Relaxed point defects in Hg11Cd9Te4S16 (P-4)

Each is one defect in a periodic cell, named by the atoms that it adds and removes. Nearby atoms may have rearranged, and its site needn't be the most stable one. Unless it was free, the lattice is the bulk crystal's, which may come from another functional.

One Cd vacancy (Cd17Hg22S32Te8), relaxed in r2SCAN+rVV10:
79
Lattice="0 0 12.0179 13.3698 0 0 13.3698 13.3698 12.0179" pbc="T T T"
Te 2.639 0.743 1.591
Hg 4.159 1.259 4.119
S 8.204 0.778 4.301
Te 12.559 2.036 4.422
S 7.462 4.611 4.419
S 16.836 3.504 4.624
Hg 9.91 1.946 5.575
Cd 9.236 5.505 5.907
Cd 5.61 4.112 5.995
Hg 14.656 2.819 6.093
S 6.105 2.025 7.42
S 9.984 3.581 7.449
S 14.146 4.908 7.447
S 8.671 7.44 7.441
Te 2.224 0.644 7.537
S 18.114 6.014 7.455
Hg 12.15 4.133 8.767
Hg 14.825 9.155 8.833
Cd 8.038 2.729 8.889
Cd 16.192 5.279 8.943
Cd 20.058 6.801 8.888
Cd 10.6 7.91 9.017
Hg 4.388 1.352 9.213
S 8.584 0.642 10.247
S 7.378 4.775 10.252
S 15.455 7.209 10.45
S 3.553 3.411 10.505
S 11.19 5.922 10.5
S 19.361 8.637 10.496
Te 13.963 11.178 10.52
Te 12.716 2.134 10.598
S 9.921 9.806 10.587
Hg 13.268 6.75 11.618
Hg 10.266 1.791 11.792
Hg 16.256 11.94 11.82
Cd 5.577 4.066 11.882
Cd 9.137 5.319 11.973
Cd 17.423 7.853 11.955
Cd 21.251 9.321 12.061
Hg 20.375 13.359 12.149
Hg 14.976 2.842 12.152
Hg 11.813 10.46 12.276
S 6.894 2.373 13.319
S 8.852 3.109 13.436
S 14.241 4.956 13.391
S 18.227 5.957 13.45
S 16.831 9.874 13.37
Te 24.507 12.839 13.442
S 8.643 7.313 13.469
S 12.695 8.435 13.488
S 20.767 11.317 13.559
Hg 13.578 13.357 14.65
Hg 14.857 9.135 14.764
Cd 16.279 5.301 14.893
Cd 10.62 8.011 14.899
Cd 18.724 10.619 14.876
Cd 6.767 6.58 15.08
Hg 12.622 4.429 15.163
Hg 22.683 12.088 15.449
S 15.499 7.216 16.422
S 19.357 8.644 16.405
Te 13.941 11.157 16.422
S 11.315 6.138 16.487
S 9.901 9.875 16.489
S 18.279 12.418 16.664
Hg 13.41 6.834 17.802
Cd 17.449 7.912 17.915
Cd 21.25 9.336 17.942
Hg 16.131 11.737 17.961
Hg 11.813 10.443 18.193
Hg 20.386 13.212 18.314
Te 24.443 12.884 19.239
S 16.86 9.821 19.506
S 12.646 8.5 19.582
S 20.736 11.17 19.625
Hg 26.61 13.308 20.882
Cd 18.719 10.64 21.064
Hg 22.863 11.799 21.193
S 18.349 12.653 22.571
